Relaxed structures from a DFT study of the gas-phase ligand exchange MoO2Br2 + SiH2Cl2 → MoH(O)2Br + SiHBrCl2

They can include metastable forms and fragments. Learned potentials proposed many of the starting structures.

A free molecule (1 Br, 2 Cl, 1 H and 1 Si atoms, singlet), relaxed in ωB97X-D3(BJ):
5
pbc="F F F"
Cl -1.286 -0.98 -1.182
Si 0.075 0.051 -0.09
H 1.18 0.477 -0.958
Cl -0.816 1.681 0.723
Br 0.846 -1.23 1.506
